Relaxed surfaces of Ti12S16Pd9Se8 (R-3m)

Miller indices refer to the conventional cell with roughly a = 7.0 Å, c = 58.0 Å. A slab's termination, or an adsorbate's site, needn't be the most stable one. Unless it was free, the lattice is the bulk crystal's, which may come from another functional.

A (0001) slab (18 Pd, 32 S, 16 Se and 24 Ti atoms), relaxed in r2SCAN:
90
Lattice="7.0152 0 0 0 12.1508 0 0 0 34.1548" pbc="T T F"
Pd 0 0.031 7.788
Se 1.852 1.166 8.883
Se 5.163 1.166 8.883
Se 0 10.002 8.884
Se 3.508 10.151 8.892
Se 0 4.112 8.96
Se 3.508 4.137 8.992
Se 1.774 7.077 8.984
Se 5.241 7.077 8.984
Ti 0 0.054 10.48
Ti 1.798 9.139 10.495
Ti 5.218 9.139 10.495
Ti 3.508 12.146 10.472
Ti 1.728 3.138 10.551
Ti 5.287 3.138 10.551
Ti 0 6.096 10.551
Ti 3.508 6.124 10.576
S 3.508 2.046 11.737
S 0 8.172 11.756
S 1.761 11.198 11.845
S 5.254 11.198 11.845
S 0 2.011 11.938
S 1.73 5.088 12.002
S 5.285 5.088 12.002
S 3.508 8.19 11.972
Pd 3.508 0.292 13.344
Pd 3.508 6.145 13.33
Pd 1.999 2.894 13.356
Pd 5.016 2.894 13.356
Pd 0 6.448 13.371
Pd 1.508 9.113 13.361
Pd 5.507 9.113 13.361
Pd 0 11.779 13.387
S 0 0.002 15.696
S 1.741 3.042 15.689
S 5.274 3.042 15.689
S 0 6.064 15.693
S 3.508 6.073 15.696
S 1.768 9.12 15.698
S 5.248 9.12 15.698
S 3.508 12.138 15.684
Ti 0 2.025 17.077
Ti 3.508 2.025 17.077
Ti 1.75 5.056 17.076
Ti 5.266 5.056 17.076
Ti 0 8.101 17.077
Ti 3.508 8.101 17.077
Ti 1.75 11.145 17.079
Ti 5.266 11.145 17.079
S 1.741 1.009 18.466
S 5.274 1.009 18.466
S 0 4.048 18.458
S 3.508 4.063 18.471
S 1.768 7.081 18.457
S 5.248 7.081 18.457
S 0 10.137 18.462
S 3.508 10.128 18.459
Pd 1.999 1.157 20.799
Pd 5.016 1.157 20.799
Pd 3.508 3.758 20.81
Pd 0 4.422 20.768
Pd 1.508 7.088 20.794
Pd 5.507 7.088 20.794
Pd 0 9.753 20.783
Pd 3.508 10.056 20.824
S 0 2.039 22.217
S 3.508 8.011 22.183
S 1.73 11.113 22.153
S 5.285 11.113 22.153
S 1.761 5.003 22.309
S 5.254 5.003 22.309
S 3.508 2.004 22.418
S 0 8.029 22.399
Ti 1.728 0.912 23.604
Ti 5.287 0.912 23.604
Ti 0 10.105 23.603
Ti 3.508 10.077 23.578
Ti 0 3.996 23.675
Ti 3.508 4.055 23.683
Ti 1.798 7.062 23.66
Ti 5.218 7.062 23.66
Se 1.774 9.124 25.171
Se 5.241 9.124 25.171
Se 0 12.089 25.195
Se 3.508 12.064 25.163
Se 1.852 2.884 25.272
Se 5.163 2.884 25.272
Se 3.508 6.05 25.263
Se 0 6.199 25.271
Pd 0 4.019 26.366

A (0001) slab (9 Pd, 16 S, 8 Se and 12 Ti atoms), relaxed in r2SCAN with the first 24 atoms held:
45
Lattice="7.0152 0 0 -3.5076 6.0754 0 0 0 32.5929" pbc="T T F"
S 3.508 2.025 11.707
S 0 2.055 11.978
S -1.728 5.048 11.978
S 1.728 5.048 11.978
Pd 0 0 13.331
Pd 3.508 0.296 13.358
Pd 2.011 2.889 13.358
Pd 5.005 2.889 13.358
S 0 0 15.698
S -1.743 3.044 15.69
S 1.743 3.044 15.69
S 0 6.063 15.69
Ti 0 2.025 17.077
Ti 3.508 2.025 17.077
Ti -1.754 5.063 17.077
Ti 1.754 5.063 17.077
S 1.743 1.006 18.465
S 5.272 1.006 18.465
S 0 4.05 18.457
S 3.508 4.063 18.465
Pd 2.011 1.161 20.797
Pd 5.005 1.161 20.797
Pd 3.508 3.754 20.797
Pd 0 4.05 20.824
Pd 0 0 7.77
Se 1.842 1.063 8.943
Se 5.173 1.063 8.943
Se 3.508 3.949 8.943
Se 0 4.05 8.93
Ti 0 0 10.545
Ti -1.692 3.073 10.551
Ti 1.692 3.073 10.551
Ti 0 6.004 10.551
S 0 2.002 22.205
S -1.774 5.074 22.205
S 1.774 5.074 22.205
S 3.508 2.025 22.411
Ti 0 4.05 23.62
Ti 1.733 1 23.65
Ti 5.283 1 23.65
Ti 3.508 4.075 23.65
Se 0 0 25.232
Se -1.737 3.047 25.193
Se 1.737 3.047 25.193
Se 0 6.056 25.193

A (10-14) slab (18 Pd, 32 S, 16 Se and 24 Ti atoms), relaxed in r2SCAN with the first 32 atoms held:
90
Lattice="7.0152 0 0 0 21.0738 0 0 0 25.6826" pbc="T T F"
S 1.743 20.411 11.067
S 5.272 20.411 11.067
Pd 2.011 14.972 11.292
Pd 5.005 14.972 11.292
S 1.728 3.534 11.49
S 5.287 3.534 11.49
Ti 0 5.241 11.81
Ti 3.508 5.226 11.899
Se 0 10.422 11.929
Se 3.508 10.49 11.898
Se 1.756 7.08 12.222
Se 5.26 7.08 12.222
Ti 1.688 12.286 12.208
Ti 5.328 12.286 12.208
S 0 14.02 12.592
S 3.508 13.781 12.724
Pd 3.508 2.68 12.959
S 0 18.244 13.059
S 3.508 18.241 13.074
Pd 0 2.769 13.243
Ti 1.754 19.906 13.464
Ti 5.261 19.906 13.464
Pd 3.508 15.969 13.685
S 0 0.497 13.854
S 3.508 0.495 13.869
Pd 0 16.058 13.969
S 0 4.958 14.204
S 3.508 4.719 14.336
Ti 1.82 6.453 14.72
Ti 5.195 6.453 14.72
Se 1.752 11.659 14.706
Se 5.263 11.659 14.706
S 0 15.965 7.119
S 3.508 15.856 7.406
S 3.508 18.99 8.044
Ti 1.725 17.255 8.096
Ti 5.29 17.255 8.096
S 0 19.069 8.174
S 3.508 2.511 8.333
S 0 2.461 8.415
Pd 3.508 0.141 8.564
Se 1.801 9.434 8.785
Se 5.214 9.434 8.785
Pd 3.508 14.051 8.966
Pd 0 0.193 9.109
Ti 1.721 3.912 9.197
Ti 5.294 3.912 9.197
Se 0 5.783 9.256
Se 3.508 5.77 9.312
Pd 0 15.56 9.417
Ti 0 10.955 9.583
Ti 3.508 11.105 9.561
S 1.683 12.743 9.752
S 5.332 12.743 9.752
Pd 2.084 1.506 10.423
Pd 4.932 1.506 10.423
S 1.811 17.112 10.421
S 5.204 17.112 10.421
Pd 3.508 8.227 10.487
Ti 3.508 18.922 10.478
Ti 0 18.808 10.614
Se 0 8.354 14.875
Se 3.508 8.404 14.899
Ti 0 13.523 15.044
Ti 3.508 13.464 15.065
S 1.788 15.254 15.296
S 5.227 15.254 15.296
Pd 1.477 3.746 15.632
Pd 5.538 3.746 15.632
S 1.73 19.565 15.957
S 5.286 19.565 15.957
Ti 3.508 0.16 16.12
Ti 0 0.377 16.121
Pd 0 10.615 16.471
S 1.801 1.684 16.837
S 5.214 1.684 16.837
S 1.758 6.11 17.127
S 5.257 6.11 17.127
Ti 0 7.836 17.238
Ti 3.508 7.844 17.221
Pd 1.34 17.687 17.302
Pd 5.675 17.687 17.302
Se 0 13.114 17.546
Ti 1.808 15.042 17.571
Ti 5.207 15.042 17.571
Se 3.508 13.184 17.703
S 3.508 16.688 17.995
Se 1.729 9.407 18.079
Se 5.286 9.407 18.079
S 0 16.227 18.669
